Relaxed structures from a DFT study of Ti(N(CH3)2)4 adsorbed on Al-terminated γ-TiAl(110)

They can include metastable forms and reference structures, such as a clean host or a free molecule. Learned potentials proposed many of the starting structures, and made any amorphous part.

A slab (Al64C8H24N4Ti49), relaxed in rev-vdW-DF2 with the first 64 atoms held:
149
Lattice="13.8647 0 0 -4.3372 13.1689 0 0 0 27.5" pbc="T T F"
Al 5.795 0.823 6
Al 12.727 0.823 6
Al 3.519 2.469 6
Al 10.452 2.469 6
Al 1.244 4.115 6
Al 8.177 4.115 6
Al -1.031 5.761 6
Al 5.901 5.761 6
Al 3.626 7.407 6
Al 10.559 7.407 6
Al 1.351 9.054 6
Al 8.283 9.054 6
Al -0.924 10.7 6
Al 6.008 10.7 6
Al -3.2 12.346 6
Al 3.733 12.346 6
Ti 3.466 0 7.404
Ti 10.399 0 7.404
Ti 1.191 1.646 7.404
Ti 8.123 1.646 7.404
Ti -1.084 3.292 7.404
Ti 5.848 3.292 7.404
Ti 3.573 4.938 7.404
Ti 10.505 4.938 7.404
Ti 1.298 6.584 7.404
Ti 8.23 6.584 7.404
Ti -0.978 8.23 7.404
Ti 5.955 8.23 7.404
Ti -3.253 9.877 7.404
Ti 3.679 9.877 7.404
Ti 1.404 11.523 7.404
Ti 8.337 11.523 7.404
Al 5.795 0.823 8.808
Al 12.727 0.823 8.808
Al 3.519 2.469 8.808
Al 10.452 2.469 8.808
Al 1.244 4.115 8.808
Al 8.177 4.115 8.808
Al -1.031 5.761 8.808
Al 5.901 5.761 8.808
Al 3.626 7.407 8.808
Al 10.559 7.407 8.808
Al 1.351 9.054 8.808
Al 8.283 9.054 8.808
Al -0.924 10.7 8.808
Al 6.008 10.7 8.808
Al -3.2 12.346 8.808
Al 3.733 12.346 8.808
Ti 3.466 0 10.212
Ti 10.399 0 10.212
Ti 1.191 1.646 10.212
Ti 8.123 1.646 10.212
Ti -1.084 3.292 10.212
Ti 5.848 3.292 10.212
Ti 3.573 4.938 10.212
Ti 10.505 4.938 10.212
Ti 1.298 6.584 10.212
Ti 8.23 6.584 10.212
Ti -0.978 8.23 10.212
Ti 5.955 8.23 10.212
Ti -3.253 9.877 10.212
Ti 3.679 9.877 10.212
Ti 1.404 11.523 10.212
Ti 8.337 11.523 10.212
Al 5.794 0.824 11.616
Al 12.748 0.822 11.648
Al 3.498 2.47 11.649
Al 10.453 2.468 11.616
Al 1.232 4.097 11.636
Al 8.169 4.116 11.627
Al -1.032 5.753 11.621
Al 5.9 5.761 11.626
Al 3.627 7.414 11.627
Al 10.556 7.404 11.628
Al 8.282 9.047 11.627
Al 1.354 9.057 11.628
Al -0.923 10.708 11.621
Al 6.01 10.7 11.626
Al 3.74 12.345 11.627
Al -3.187 12.364 11.635
Ti 10.423 0.008 13.044
Ti 8.123 1.646 13.02
Ti 5.822 3.284 13.044
Ti 10.501 4.934 13.04
Ti 3.568 4.953 13.025
Ti 1.302 6.585 13.044
Ti -0.977 8.231 13.029
Ti 10.608 9.876 13.043
Ti 1.408 11.527 13.04
Ti 8.341 11.508 13.025
Ti 3.49 0.043 13.061
Ti 12.756 3.248 13.062
Ti 8.221 6.576 13.052
Ti 5.955 8.231 13.058
Ti 3.689 9.885 13.052
Ti 1.19 1.646 13.204
Al 5.824 0.82 14.326
Al 10.421 2.472 14.326
Al 1.214 4.136 14.341
Al -1.033 5.774 14.316
Al -0.922 10.689 14.318
Al -3.17 12.326 14.336
Al 8.158 4.104 14.354
Al 5.882 5.74 14.368
Al 3.623 7.412 14.361
Al 10.559 7.405 14.356
Al 8.287 9.05 14.361
Al 1.351 9.056 14.357
Al 6.028 10.722 14.369
Al 3.751 12.357 14.355
Al 12.736 0.808 14.608
Al 3.507 2.483 14.606
H -1.023 3.996 16.432
N 12.872 0.68 16.544
Ti 1.185 1.659 16.517
N 3.375 2.614 16.543
H -1.017 12.44 16.469
H 2.634 4.622 16.605
H 9.316 11.855 16.596
H 4.405 4.478 16.695
H 7.547 11.965 16.723
H 4.561 0.872 16.87
H 11.64 2.389 16.874
C 3.452 4.01 17.014
C 8.497 12.453 17.02
H 10.865 0.832 17.242
H 5.384 2.409 17.224
C 11.821 1.39 17.289
C 4.413 1.879 17.282
C -0.506 4.135 17.391
H -0.065 5.154 17.396
C -1.523 12.337 17.439
H -2.002 11.336 17.467
N 1.83 0.214 17.634
N 0.522 3.131 17.588
H 3.412 4.056 18.114
H 8.563 12.411 18.119
H -1.262 4.104 18.203
H -0.752 12.352 18.236
H 12.093 1.505 18.355
H 4.147 1.776 18.352
C 1.086 3.289 18.923
C 1.292 0.114 18.985
H 0.431 0.777 19.135
H 1.954 2.637 19.082
H 1.41 4.334 19.089
H -3.375 12.248 19.197
H 2.064 0.368 19.739
H 0.329 3.057 19.7

A slab (Al64C8H24N4Ti49), relaxed in rev-vdW-DF2 with the first 64 atoms held:
149
Lattice="13.8647 0 0 -4.3372 13.1689 0 0 0 27.5" pbc="T T F"
Al 5.795 0.823 6
Al 12.727 0.823 6
Al 3.519 2.469 6
Al 10.452 2.469 6
Al 1.244 4.115 6
Al 8.177 4.115 6
Al -1.031 5.761 6
Al 5.901 5.761 6
Al 3.626 7.407 6
Al 10.559 7.407 6
Al 1.351 9.054 6
Al 8.283 9.054 6
Al -0.924 10.7 6
Al 6.008 10.7 6
Al -3.2 12.346 6
Al 3.733 12.346 6
Ti 3.466 0 7.404
Ti 10.399 0 7.404
Ti 1.191 1.646 7.404
Ti 8.123 1.646 7.404
Ti -1.084 3.292 7.404
Ti 5.848 3.292 7.404
Ti 3.573 4.938 7.404
Ti 10.505 4.938 7.404
Ti 1.298 6.584 7.404
Ti 8.23 6.584 7.404
Ti -0.978 8.23 7.404
Ti 5.955 8.23 7.404
Ti -3.253 9.877 7.404
Ti 3.679 9.877 7.404
Ti 1.404 11.523 7.404
Ti 8.337 11.523 7.404
Al 5.795 0.823 8.808
Al 12.727 0.823 8.808
Al 3.519 2.469 8.808
Al 10.452 2.469 8.808
Al 1.244 4.115 8.808
Al 8.177 4.115 8.808
Al -1.031 5.761 8.808
Al 5.901 5.761 8.808
Al 3.626 7.407 8.808
Al 10.559 7.407 8.808
Al 1.351 9.054 8.808
Al 8.283 9.054 8.808
Al -0.924 10.7 8.808
Al 6.008 10.7 8.808
Al -3.2 12.346 8.808
Al 3.733 12.346 8.808
Ti 3.466 0 10.212
Ti 10.399 0 10.212
Ti 1.191 1.646 10.212
Ti 8.123 1.646 10.212
Ti -1.084 3.292 10.212
Ti 5.848 3.292 10.212
Ti 3.573 4.938 10.212
Ti 10.505 4.938 10.212
Ti 1.298 6.584 10.212
Ti 8.23 6.584 10.212
Ti -0.978 8.23 10.212
Ti 5.955 8.23 10.212
Ti -3.253 9.877 10.212
Ti 3.679 9.877 10.212
Ti 1.404 11.523 10.212
Ti 8.337 11.523 10.212
Al 5.789 0.825 11.629
Al 12.733 0.821 11.629
Al 3.522 2.47 11.634
Al 10.454 2.47 11.625
Al 1.248 4.11 11.627
Al 8.177 4.128 11.623
Al -1.033 5.758 11.624
Al 3.639 7.412 11.618
Al 10.546 7.403 11.617
Al 1.354 9.057 11.624
Al -0.927 10.705 11.627
Al 6.008 10.686 11.623
Al -3.201 12.345 11.634
Al 3.731 12.344 11.625
Al 5.913 5.778 11.654
Al 8.272 9.036 11.654
Ti 10.405 0.003 13.026
Ti 8.118 1.642 13.026
Ti -1.079 3.289 13.047
Ti 5.856 3.313 13.043
Ti 3.589 4.95 13.04
Ti 10.499 4.941 13.03
Ti 1.294 6.576 13.021
Ti -0.972 8.239 13.02
Ti 3.687 9.874 13.031
Ti 10.597 9.866 13.039
Ti 1.4 11.525 13.047
Ti 8.329 11.501 13.044
Ti 3.46 0.003 13.066
Ti 1.197 1.643 13.067
Ti 8.214 6.593 13.159
Ti 5.972 8.221 13.159
Al 10.45 2.464 14.348
Al 8.195 4.089 14.317
Al -1.027 5.767 14.346
Al 3.591 7.413 14.3
Al 10.596 7.402 14.296
Al 1.348 9.048 14.346
Al 5.991 10.724 14.319
Al 3.736 12.35 14.349
Al 5.798 0.834 14.36
Al 12.724 0.811 14.36
Al 3.539 2.495 14.375
Al 1.254 4.123 14.359
Al -0.933 10.692 14.359
Al -3.218 12.319 14.375
Al 5.863 5.722 14.645
Al 8.325 9.09 14.644
H 9.614 5.998 16.543
N 5.787 5.651 16.622
H 4.591 8.813 16.585
N 8.408 9.155 16.622
H 5.703 3.528 16.817
H 7.348 4.202 16.836
H 3.913 6.673 16.787
H 10.287 8.141 16.783
H 6.839 10.594 16.84
H 8.481 11.277 16.821
H 3.809 4.907 16.91
H 10.382 9.907 16.91
Ti 7.106 7.396 17.046
C 6.315 4.382 17.166
C 4.427 5.785 17.181
C 9.769 9.026 17.179
C 7.874 10.419 17.169
C 9.496 5.79 17.618
H 9.451 4.688 17.729
C 4.723 9.004 17.662
H 4.773 10.104 17.791
H 10.404 6.143 18.145
N 8.297 6.414 18.152
N 5.926 8.368 18.172
H 3.82 8.646 18.194
H 6.299 4.391 18.27
H 4.463 5.869 18.283
H 9.734 8.939 18.281
H 7.891 10.408 18.273
C 8.071 6.026 19.534
H 8.183 4.932 19.648
C 6.173 8.736 19.556
H 6.065 9.829 19.689
H 7.063 6.295 19.872
H 7.186 8.461 19.875
H 8.808 6.503 20.211
H 5.446 8.25 20.238

A slab (Al64C8H24N4Ti49), relaxed in rev-vdW-DF2 with the first 64 atoms held:
149
Lattice="13.8647 0 0 -4.3372 13.1689 0 0 0 27.5" pbc="T T F"
Al 5.795 0.823 6
Al 12.727 0.823 6
Al 3.519 2.469 6
Al 10.452 2.469 6
Al 1.244 4.115 6
Al 8.177 4.115 6
Al -1.031 5.761 6
Al 5.901 5.761 6
Al 3.626 7.407 6
Al 10.559 7.407 6
Al 1.351 9.054 6
Al 8.283 9.054 6
Al -0.924 10.7 6
Al 6.008 10.7 6
Al -3.2 12.346 6
Al 3.733 12.346 6
Ti 3.466 0 7.404
Ti 10.399 0 7.404
Ti 1.191 1.646 7.404
Ti 8.123 1.646 7.404
Ti -1.084 3.292 7.404
Ti 5.848 3.292 7.404
Ti 3.573 4.938 7.404
Ti 10.505 4.938 7.404
Ti 1.298 6.584 7.404
Ti 8.23 6.584 7.404
Ti -0.978 8.23 7.404
Ti 5.955 8.23 7.404
Ti -3.253 9.877 7.404
Ti 3.679 9.877 7.404
Ti 1.404 11.523 7.404
Ti 8.337 11.523 7.404
Al 5.795 0.823 8.808
Al 12.727 0.823 8.808
Al 3.519 2.469 8.808
Al 10.452 2.469 8.808
Al 1.244 4.115 8.808
Al 8.177 4.115 8.808
Al -1.031 5.761 8.808
Al 5.901 5.761 8.808
Al 3.626 7.407 8.808
Al 10.559 7.407 8.808
Al 1.351 9.054 8.808
Al 8.283 9.054 8.808
Al -0.924 10.7 8.808
Al 6.008 10.7 8.808
Al -3.2 12.346 8.808
Al 3.733 12.346 8.808
Ti 3.466 0 10.212
Ti 10.399 0 10.212
Ti 1.191 1.646 10.212
Ti 8.123 1.646 10.212
Ti -1.084 3.292 10.212
Ti 5.848 3.292 10.212
Ti 3.573 4.938 10.212
Ti 10.505 4.938 10.212
Ti 1.298 6.584 10.212
Ti 8.23 6.584 10.212
Ti -0.978 8.23 10.212
Ti 5.955 8.23 10.212
Ti -3.253 9.877 10.212
Ti 3.679 9.877 10.212
Ti 1.404 11.523 10.212
Ti 8.337 11.523 10.212
Al 5.786 0.818 11.613
Al 12.732 0.831 11.607
Al 3.512 2.45 11.641
Al 10.443 2.475 11.623
Al 1.24 4.11 11.615
Al 8.16 4.118 11.634
Al -1.039 5.772 11.626
Al 5.889 5.75 11.647
Al 3.631 7.389 11.639
Al 10.552 7.422 11.637
Al 1.357 9.044 11.626
Al 8.292 9.065 11.644
Al -0.92 10.708 11.628
Al 6.026 10.698 11.635
Al 3.744 12.342 11.617
Al -3.184 12.359 11.637
Ti 10.411 0.003 13.027
Ti 8.113 1.649 13.034
Ti 12.763 3.31 13.015
Ti 10.481 4.954 13.043
Ti 1.296 6.571 13.04
Ti -0.983 8.243 13.047
Ti 3.702 9.862 13.044
Ti 1.423 11.507 13.006
Ti 3.459 0.001 13.103
Ti 1.192 1.647 13.061
Ti 5.807 3.262 13.074
Ti 3.543 4.866 13.093
Ti 8.211 6.592 13.068
Ti 5.965 8.223 13.07
Ti -3.229 9.928 13.078
Ti 8.392 11.567 13.075
Al 5.808 0.788 14.293
Al 12.708 0.873 14.29
Al 10.439 2.477 14.345
Al 1.196 4.114 14.315
Al 1.364 9.045 14.345
Al 3.757 12.344 14.319
Al 8.156 4.112 14.364
Al 5.875 5.734 14.384
Al -1.048 5.77 14.351
Al 3.625 7.382 14.365
Al 10.551 7.428 14.364
Al 8.3 9.082 14.373
Al -0.878 10.715 14.35
Al 6.036 10.71 14.36
Al -3.165 12.414 14.629
Al 3.471 2.369 14.654
H 1.921 11.699 16.626
N 3.411 2.259 16.678
H -2.662 10.392 16.748
N -3.254 12.442 16.671
H 8.514 12.808 16.704
H 5.546 2.202 16.782
H 5.959 0.257 16.918
H -0.009 1.098 16.908
H 1.364 2.822 16.933
H 2.512 4.181 16.871
H 9.463 10.671 16.91
Ti 2.943 0.208 17.138
C 13.78 0.03 17.166
C 2.371 3.147 17.241
H 4.828 3.762 17.191
C -3.408 11.066 17.191
C 4.694 2.67 17.295
H 0.056 10.022 17.258
C 1.432 12.419 17.312
N 0.015 12.137 17.421
C -0.187 10.812 17.995
H 2.427 3.17 18.34
H -1.219 10.669 18.331
H -3.327 11.053 18.295
H 1.926 12.342 18.303
H 9.34 13.091 18.257
H 4.717 2.411 18.37
H 0.476 10.669 18.869
N 2.647 0.521 19.044
H 0.836 1.65 18.959
C 1.533 1.217 19.68
H 0.129 12.813 19.701
C 3.564 0.112 20.102
H 0.964 0.53 20.338
H 1.902 2.04 20.324
H 3.873 0.988 20.707
H -1.259 12.57 20.801

A slab (Al64C8H24N4Ti49), relaxed in rev-vdW-DF2 with the first 64 atoms held:
149
Lattice="13.8647 0 0 -4.3372 13.1689 0 0 0 27.5" pbc="T T F"
Al 5.795 0.823 6
Al 12.727 0.823 6
Al 3.519 2.469 6
Al 10.452 2.469 6
Al 1.244 4.115 6
Al 8.177 4.115 6
Al -1.031 5.761 6
Al 5.901 5.761 6
Al 3.626 7.407 6
Al 10.559 7.407 6
Al 1.351 9.054 6
Al 8.283 9.054 6
Al -0.924 10.7 6
Al 6.008 10.7 6
Al -3.2 12.346 6
Al 3.733 12.346 6
Ti 3.466 0 7.404
Ti 10.399 0 7.404
Ti 1.191 1.646 7.404
Ti 8.123 1.646 7.404
Ti -1.084 3.292 7.404
Ti 5.848 3.292 7.404
Ti 3.573 4.938 7.404
Ti 10.505 4.938 7.404
Ti 1.298 6.584 7.404
Ti 8.23 6.584 7.404
Ti -0.978 8.23 7.404
Ti 5.955 8.23 7.404
Ti -3.253 9.877 7.404
Ti 3.679 9.877 7.404
Ti 1.404 11.523 7.404
Ti 8.337 11.523 7.404
Al 5.795 0.823 8.808
Al 12.727 0.823 8.808
Al 3.519 2.469 8.808
Al 10.452 2.469 8.808
Al 1.244 4.115 8.808
Al 8.177 4.115 8.808
Al -1.031 5.761 8.808
Al 5.901 5.761 8.808
Al 3.626 7.407 8.808
Al 10.559 7.407 8.808
Al 1.351 9.054 8.808
Al 8.283 9.054 8.808
Al -0.924 10.7 8.808
Al 6.008 10.7 8.808
Al -3.2 12.346 8.808
Al 3.733 12.346 8.808
Ti 3.466 0 10.212
Ti 10.399 0 10.212
Ti 1.191 1.646 10.212
Ti 8.123 1.646 10.212
Ti -1.084 3.292 10.212
Ti 5.848 3.292 10.212
Ti 3.573 4.938 10.212
Ti 10.505 4.938 10.212
Ti 1.298 6.584 10.212
Ti 8.23 6.584 10.212
Ti -0.978 8.23 10.212
Ti 5.955 8.23 10.212
Ti -3.253 9.877 10.212
Ti 3.679 9.877 10.212
Ti 1.404 11.523 10.212
Ti 8.337 11.523 10.212
Al 5.792 0.807 11.64
Al 12.717 0.84 11.63
Al 3.529 2.452 11.63
Al 10.455 2.485 11.641
Al 1.251 4.109 11.606
Al 8.186 4.118 11.64
Al -1.031 5.781 11.639
Al 5.912 5.757 11.629
Al 3.629 7.4 11.624
Al 10.57 7.424 11.626
Al 1.34 9.037 11.627
Al 8.281 9.061 11.624
Al -0.924 10.68 11.639
Al 5.998 10.704 11.629
Al 3.723 12.343 11.64
Al -3.207 12.351 11.606
Ti 1.191 1.646 13.019
Ti 3.595 4.921 13.03
Ti 1.295 6.548 13.025
Ti 8.244 6.599 13.048
Ti 5.955 8.231 13.043
Ti -3.25 9.912 13.025
Ti 3.665 9.863 13.049
Ti 8.315 11.54 13.03
Ti 10.384 0.019 13.058
Ti 8.123 1.646 13.071
Ti -1.064 3.349 13.065
Ti 5.862 3.273 13.058
Ti 10.532 4.984 13.071
Ti -0.978 8.231 13.135
Ti 1.377 11.477 13.071
Ti -0.891 13.112 13.064
Al 1.283 4.083 14.3
Al 3.629 7.38 14.342
Al 10.549 7.465 14.332
Al 1.36 8.996 14.335
Al 8.281 9.081 14.34
Al -3.239 12.377 14.3
Al 5.775 0.784 14.375
Al 12.721 0.853 14.35
Al 3.526 2.439 14.35
Al 10.471 2.509 14.376
Al 8.192 4.128 14.37
Al 5.915 5.757 14.358
Al 5.994 10.704 14.358
Al 3.718 12.334 14.37
Al -0.996 5.825 14.611
Al -0.961 10.636 14.61
N -0.838 5.968 16.566
H 1.294 6.055 16.622
N -1.11 10.499 16.567
H 9.943 7.132 16.726
H -3.243 10.458 16.651
H 0.606 4.412 16.803
H 11 5.338 16.793
Ti -0.997 8.232 16.837
H 1.941 9.225 16.771
H 0.935 11.075 16.78
H -2.516 12.089 16.797
H 12.205 4.082 17.12
C 0.464 5.486 17.062
C -2.395 11.017 17.07
H -0.234 12.367 17.097
C 11.987 5.161 17.239
C -0.045 11.284 17.227
H 9.265 8.498 17.639
C 9.992 7.662 17.689
H 2.562 7.883 17.757
C 1.858 8.74 17.755
N -2.536 8.15 17.983
N 0.502 8.301 18.038
H 0.521 5.549 18.161
H -2.439 10.974 18.171
H 11.942 5.391 18.32
H -0.003 11.064 18.31
H 9.644 6.959 18.473
H 2.208 9.467 18.514
C -2.532 8.731 19.32
C 0.451 7.756 19.389
H 10.487 9.434 19.439
H -1.606 9.282 19.525
H 1.285 7.049 19.553
H -0.486 7.218 19.578
H 11.212 7.946 20.093
H 0.555 8.559 20.146
